Relaxed structures: Cmce BaB2Se6(001) on F-43m GaAs(110)

1 cell of BaB2Se6(001) on 2 of GaAs(110), with [1-10] along [1-1-2]; the film is strained by +3.8% and +0.1% in the plane and −0.5% along its normal. The learned potential PET-MAD placed the film on the substrate, for up to three pairs of terminations. DFT then relaxed up to 6 Å on each side of the interface, with the rest of the substrate held and the rest of the film rigid, and the same atoms of each slab alone.

The interface (24 As, 8 B, 4 Ba, 24 Ga and 24 Se atoms), relaxed in r2SCAN+rVV10:
84
Lattice="3.9949 5.6497 0 -3.9949 5.6497 0 0 0 56" pbc="T T F"
As -0.008 1.229 6.737
As -0.008 6.878 6.737
Ga -2.005 8.071 7.406
Ga 1.99 8.071 7.406
Ga -0.001 0.015 8.89
Ga -0.001 5.665 8.89
As -2 4.246 8.99
As 1.995 4.246 8.99
As -0.001 1.387 10.956
As -0.001 7.037 10.956
Ga -1.998 8.46 10.987
Ga 1.997 8.46 10.987
Ga 0 0 12.969
As -1.998 4.237 12.969
As 1.997 4.237 12.969
Ga 0 5.65 12.969
As 0 1.412 14.967
Ga -1.997 2.825 14.967
Ga 1.997 2.825 14.967
As 0 7.062 14.967
Ga 0 0 16.964
As -1.998 4.237 16.964
As 1.997 4.237 16.964
Ga 0 5.65 16.964
As 0 1.412 18.962
Ga -1.997 2.825 18.962
Ga 1.997 2.825 18.962
As 0 7.062 18.962
Ga 0 0 20.959
As -1.998 4.237 20.959
As 1.997 4.237 20.959
Ga 0 5.65 20.959
As 0 1.412 22.956
Ga -1.997 2.825 22.956
Ga 1.997 2.825 22.956
As 0 7.062 22.956
As -1.986 4.28 24.902
As 1.992 4.207 24.976
Ga 3.972 5.641 24.955
Ga 0.029 5.669 24.977
Ga -1.968 2.827 26.837
As -0.029 1.389 26.958
Ga 1.947 2.835 27.019
As 0.018 7.119 26.989
As -1.947 4.454 28.648
Ga 3.849 5.535 28.889
Ga 0.237 5.555 28.862
As 2.011 3.968 29.148
Se -2.046 3.165 30.608
Se -0.004 0.454 31.208
Se -0.158 6.767 31.361
B -2.818 4.595 31.889
Ba 1.265 3.274 32.499
Se -1.316 5.38 33.012
B 0.906 7.353 33.09
Se 0.408 9.209 33.534
Se 1.857 6.2 34.194
Se 0.932 1.341 36.184
Se -0.842 4.611 36.656
Se -0.856 9.33 36.664
B 1.684 2.624 37.633
B -2.311 5.674 37.608
Ba 1.68 6.974 37.619
Se 0.224 3.697 38.584
Se 0.234 10.254 38.572
Se -1.563 6.956 39.061
Se 2.421 6.959 41.295
Se 0.232 4.6 41.789
Se 0.223 9.349 41.778
Ba -2.327 6.963 42.735
B 1.681 8.274 42.73
B 1.681 5.675 42.751
Se -0.854 3.675 43.701
Se 3.157 4.626 43.705
Se 0.923 6.989 44.174
Se -2.834 6.999 46.376
Se -0.815 4.478 46.973
Se -0.812 9.525 46.975
Ba 1.805 7.003 47.568
B 1.819 2.644 47.877
B -2.177 5.708 47.879
Se 0.269 3.522 48.88
Se 0.266 10.482 48.884
Se -1.319 7.001 49.23

The strained slab of Cmce BaB2Se6(001) alone (8 B, 4 Ba and 24 Se atoms), relaxed in r2SCAN+rVV10:
36
Lattice="3.9949 5.6497 0 -3.9949 5.6497 0 0 0 32" pbc="T T F"
Se 2.684 6.919 6.98
Se 0.281 4.721 7.313
Se 0.282 9.117 7.315
B 1.817 5.628 8.325
B 1.818 8.21 8.326
Ba -2.183 6.92 8.605
Se -0.8 3.781 9.228
Se -0.802 10.057 9.229
Se 1.115 6.919 9.815
Se -3.05 6.914 12.004
Se -0.829 4.535 12.476
Se -0.843 9.254 12.484
B -2.297 5.598 13.428
Ba 1.693 6.897 13.438
B 1.697 2.547 13.452
Se 0.237 3.621 14.404
Se 0.247 10.178 14.391
Se -1.549 6.88 14.88
Se 2.434 6.883 17.114
Se 0.245 4.524 17.609
Se 0.236 9.273 17.598
B 1.694 8.197 18.549
B 1.695 5.599 18.57
Ba -2.313 6.886 18.554
Se -0.841 3.598 19.52
Se 3.171 4.549 19.524
Se 0.936 6.913 19.994
Se -2.821 6.923 22.195
Se -0.801 4.402 22.793
Se -0.798 9.449 22.794
Ba 1.819 6.927 23.388
B -2.164 5.631 23.698
B -2.163 8.218 23.696
Se 0.283 3.445 24.7
Se 0.28 10.406 24.704
Se -1.306 6.925 25.05
